Relaxed structures from a DFT study of BF3 adsorbed on amorphous Al2O3 with 7.2 OH per nm²

They can include metastable forms and reference structures, such as a clean host or a free molecule. Learned potentials proposed many of the starting structures, and made any amorphous part.

A slab (Al36BF3H14O61), relaxed in r2SCAN+rVV10 with the first 52 atoms held:
115
Lattice="10.3634 0 0 -0.0736 10.699 0 0 0 29" pbc="T T F"
H 0.559 4.656 5
H 9.607 0.713 5.199
H 5.632 10.403 5.731
O 0.467 5.129 5.829
O 9.748 10.666 5.761
H 9.216 6.821 6.071
O 5.081 10.394 6.52
H 5.85 3.325 6.611
H 1.074 0.032 6.696
O 8.667 6.339 6.703
O 9.895 2.857 6.856
O 7.309 9.059 6.923
O 7.394 1.112 7.008
O 5.21 2.731 7.013
O 2.407 3.369 7.13
Al 9.449 4.684 7.081
Al 1.776 5.05 7.104
O 2.843 6.349 7.106
Al 8.641 10.293 7.097
O 1.708 0.529 7.281
Al 1.059 2.227 7.485
Al 5.694 1.061 7.626
O 7.882 4.029 7.639
O 9.609 8.793 7.656
Al 8.473 2.212 7.85
Al 5.698 9.097 7.78
Al 8.071 7.673 7.858
O 3.776 9.044 8.201
Al 3.864 3.176 8.336
O 0.419 4.942 8.326
O 9.387 0.712 8.424
Al 3.141 7.388 8.432
O 4.031 1.361 8.509
O 6.329 7.542 8.528
Al 2.936 10.63 8.5
O 5.972 10.427 8.972
Al 6.879 4.149 9.114
O 0.801 2.328 9.245
O 5.134 4.168 9.174
Al 10.305 8.272 9.16
O 1.593 7.613 9.329
O 9.011 7.104 9.36
O 7.605 2.534 9.503
O 2.728 4.054 9.619
Al 0.226 0.58 9.739
O 4.096 6.629 9.674
Al 0.954 4.024 9.782
O 1.936 10.629 9.955
O 7.274 5.504 10.122
Al 5.875 6.843 10.183
O 9.971 9.604 10.252
Al 4.009 4.947 10.604
Al 5.887 10.12 10.636
Al 8.892 5.939 10.705
O 10.07 4.572 10.958
Al 8.019 1.807 11.097
Al 1.984 7.28 11.08
O 9.738 1.305 11.206
O 6.365 8.446 11.184
O 4.383 10.545 11.471
O 6.879 0.547 11.583
O 2.466 5.65 11.562
O 5.234 5.97 11.62
O 0.275 7.442 11.683
Al 2.552 10.403 11.697
O 4.478 3.607 11.816
Al 10.094 9.152 11.903
O 2.754 8.522 12.063
O 2.278 1.476 12.225
O 7.609 3.085 12.224
O 8.621 5.933 12.519
O 0.899 10.234 12.531
Al 0.407 1.22 12.736
Al 3.483 2.545 12.792
Al 5.996 3.345 12.805
Al 9.71 4.391 12.826
Al 7.055 8.511 12.861
Al 5.32 0.237 13.023
O 8.804 8.627 12.951
O 0.138 2.892 13.329
Al 2.254 5.407 13.291
Al 5.129 6.154 13.323
O 5.043 1.916 13.494
Al 9.951 7.078 13.48
O 0.559 5.547 13.572
O 2.573 3.724 13.806
O 6.488 7.151 13.796
O 6.552 9.97 13.783
O 3.756 10.103 13.83
O 9.343 0.815 13.877
H 1.647 3.34 13.899
O 6.033 4.726 13.932
O 3.486 6.558 13.877
Al 2.842 8.369 13.935
Al 7.639 5.655 14.106
O 0.979 8.082 14.204
O 8.645 4.187 14.393
Al 9.114 2.487 14.584
Al 7.976 10.626 14.658
H 3.636 10.316 14.772
O 8.841 6.781 14.948
F 1.58 1.173 14.952
H 0.778 8.566 15.016
O 7.583 1.602 15.262
H 8.545 7.629 15.351
O 3.128 8.653 15.649
O 8.374 9.4 15.812
H 6.894 1.905 15.854
O 10.211 2.368 16.066
B 0.975 1.339 16.223
H 2.938 7.992 16.313
H 9.065 9.649 16.434
H 0.065 3.172 16.545
F 0.412 0.142 16.62
F 1.865 1.856 17.121

A slab (Al36BF3H14O61), relaxed in r2SCAN+rVV10 with the first 52 atoms held:
115
Lattice="10.3634 0 0 -0.0736 10.699 0 0 0 29" pbc="T T F"
H 0.559 4.656 5
H 9.607 0.713 5.199
H 5.632 10.403 5.731
O 0.467 5.129 5.829
O 9.748 10.666 5.761
H 9.216 6.821 6.071
O 5.081 10.394 6.52
H 5.85 3.325 6.611
H 1.074 0.032 6.696
O 8.667 6.339 6.703
O 9.895 2.857 6.856
O 7.309 9.059 6.923
O 7.394 1.112 7.008
O 5.21 2.731 7.013
O 2.407 3.369 7.13
Al 9.449 4.684 7.081
Al 1.776 5.05 7.104
O 2.843 6.349 7.106
Al 8.641 10.293 7.097
O 1.708 0.529 7.281
Al 1.059 2.227 7.485
Al 5.694 1.061 7.626
O 7.882 4.029 7.639
O 9.609 8.793 7.656
Al 8.473 2.212 7.85
Al 5.698 9.097 7.78
Al 8.071 7.673 7.858
O 3.776 9.044 8.201
Al 3.864 3.176 8.336
O 0.419 4.942 8.326
O 9.387 0.712 8.424
Al 3.141 7.388 8.432
O 4.031 1.361 8.509
O 6.329 7.542 8.528
Al 2.936 10.63 8.5
O 5.972 10.427 8.972
Al 6.879 4.149 9.114
O 0.801 2.328 9.245
O 5.134 4.168 9.174
Al 10.305 8.272 9.16
O 1.593 7.613 9.329
O 9.011 7.104 9.36
O 7.605 2.534 9.503
O 2.728 4.054 9.619
Al 0.226 0.58 9.739
O 4.096 6.629 9.674
Al 0.954 4.024 9.782
O 1.936 10.629 9.955
O 7.274 5.504 10.122
Al 5.875 6.843 10.183
O 9.971 9.604 10.252
Al 4.009 4.947 10.604
Al 5.894 10.12 10.644
Al 8.891 5.933 10.704
O 10.063 4.553 10.958
Al 8.012 1.816 11.092
Al 1.985 7.261 11.073
O 9.744 1.332 11.207
O 6.372 8.445 11.193
O 4.391 10.522 11.507
O 6.9 0.541 11.578
O 2.483 5.653 11.576
O 5.23 5.975 11.621
O 0.274 7.428 11.667
Al 2.551 10.41 11.691
O 4.512 3.571 11.774
Al 10.095 9.129 11.895
O 2.739 8.531 12.039
O 7.615 3.119 12.179
O 2.303 1.437 12.318
O 8.619 5.931 12.513
O 0.878 10.231 12.537
Al 0.383 1.211 12.716
Al 3.485 2.596 12.835
Al 6.005 3.326 12.794
Al 9.688 4.374 12.821
Al 7.065 8.509 12.875
O 8.815 8.62 12.952
Al 5.322 0.223 13.055
O 0.311 2.922 13.34
Al 2.272 5.359 13.317
Al 5.136 6.139 13.323
O 5.051 1.899 13.498
O 0.558 5.531 13.545
Al 9.965 7.057 13.47
H 1.243 3.25 13.67
O 2.639 3.753 13.811
O 6.488 7.148 13.806
O 6.588 9.982 13.797
O 9.362 0.939 13.906
O 6.045 4.717 13.92
O 3.496 6.595 13.888
Al 2.831 8.339 13.873
O 3.774 9.991 13.912
Al 7.647 5.633 14.098
O 1.005 8.074 14.188
O 8.656 4.139 14.337
Al 8.024 10.66 14.668
H 3.629 10.362 14.81
Al 9.14 2.511 14.879
O 8.856 6.754 14.936
H 0.779 8.502 15.037
O 7.575 1.565 15.369
H 8.575 7.6 15.351
O 3.066 8.398 15.773
O 8.49 9.412 15.769
H 7.061 1.724 16.162
H 3.168 7.541 16.197
O 10.079 2.444 16.299
F 2.966 10.649 16.34
H 9.192 9.597 16.4
F 1.055 9.399 16.509
H 0.319 3.124 16.589
B 2.451 9.408 16.733
F 2.765 9.059 18.003

A slab (Al36BF3H14O61), relaxed in r2SCAN+rVV10 with the first 52 atoms held:
115
Lattice="10.3634 0 0 -0.0736 10.699 0 0 0 29" pbc="T T F"
H 0.559 4.656 5
H 9.607 0.713 5.199
H 5.632 10.403 5.731
O 0.467 5.129 5.829
O 9.748 10.666 5.761
H 9.216 6.821 6.071
O 5.081 10.394 6.52
H 5.85 3.325 6.611
H 1.074 0.032 6.696
O 8.667 6.339 6.703
O 9.895 2.857 6.856
O 7.309 9.059 6.923
O 7.394 1.112 7.008
O 5.21 2.731 7.013
O 2.407 3.369 7.13
Al 9.449 4.684 7.081
Al 1.776 5.05 7.104
O 2.843 6.349 7.106
Al 8.641 10.293 7.097
O 1.708 0.529 7.281
Al 1.059 2.227 7.485
Al 5.694 1.061 7.626
O 7.882 4.029 7.639
O 9.609 8.793 7.656
Al 8.473 2.212 7.85
Al 5.698 9.097 7.78
Al 8.071 7.673 7.858
O 3.776 9.044 8.201
Al 3.864 3.176 8.336
O 0.419 4.942 8.326
O 9.387 0.712 8.424
Al 3.141 7.388 8.432
O 4.031 1.361 8.509
O 6.329 7.542 8.528
Al 2.936 10.63 8.5
O 5.972 10.427 8.972
Al 6.879 4.149 9.114
O 0.801 2.328 9.245
O 5.134 4.168 9.174
Al 10.305 8.272 9.16
O 1.593 7.613 9.329
O 9.011 7.104 9.36
O 7.605 2.534 9.503
O 2.728 4.054 9.619
Al 0.226 0.58 9.739
O 4.096 6.629 9.674
Al 0.954 4.024 9.782
O 1.936 10.629 9.955
O 7.274 5.504 10.122
Al 5.875 6.843 10.183
O 9.971 9.604 10.252
Al 4.009 4.947 10.604
Al 5.884 10.119 10.638
Al 8.89 5.938 10.703
O 10.071 4.577 10.954
Al 8.045 1.795 11.105
Al 1.985 7.282 11.082
O 9.763 1.288 11.228
O 6.366 8.448 11.188
O 4.382 10.537 11.491
O 6.873 0.548 11.585
O 2.472 5.654 11.566
O 5.234 5.974 11.619
O 0.282 7.454 11.687
Al 2.548 10.402 11.661
O 4.49 3.609 11.809
Al 10.089 9.167 11.905
O 2.766 8.524 12.066
O 2.315 1.457 12.215
O 7.619 3.076 12.23
O 8.619 5.938 12.515
O 0.922 10.216 12.535
Al 0.449 1.202 12.83
Al 3.499 2.545 12.782
Al 6.005 3.349 12.802
Al 9.706 4.392 12.823
Al 7.06 8.517 12.866
Al 5.345 0.242 13.021
O 8.808 8.624 12.95
O 0.113 2.894 13.33
Al 2.25 5.406 13.294
Al 5.132 6.156 13.321
O 5.055 1.919 13.491
Al 9.951 7.077 13.468
O 0.556 5.544 13.562
O 9.277 0.814 13.842
O 2.595 3.727 13.801
O 6.484 7.158 13.801
O 6.564 9.973 13.798
O 6.033 4.731 13.927
O 3.489 6.557 13.884
Al 2.841 8.347 13.926
O 3.851 10.049 13.914
H 1.691 3.334 13.96
Al 7.64 5.662 14.11
O 0.99 8.064 14.204
O 8.63 4.192 14.387
Al 9.079 2.492 14.542
H 2.16 0.444 14.729
Al 7.968 10.63 14.694
O 1.468 1.117 14.76
O 8.846 6.789 14.941
H 3.97 10.006 14.884
H 0.834 8.402 15.095
O 7.606 1.611 15.326
H 8.549 7.633 15.348
O 3.075 8.647 15.667
O 8.352 9.393 15.838
H 6.956 1.927 15.955
F 10.207 2.333 15.958
B 0.974 1.296 16.113
H 3.017 7.954 16.323
H 9.033 9.626 16.476
F 0.365 0.173 16.628
F 1.872 1.853 16.957
